Relaxed crystal structures

LiCN (Pnma), relaxed in r2SCANh:
{"group": "Pnma", "cell": {"a": 8.679, "b": 3.659, "c": 6.586}, "sites": [["Li", "4c", 0.1241, 0.25, 0.0247], ["C", "4c", 0.306, 0.25, 0.24], ["N", "4c", 0.4048, 0.25, 0.3595]]}
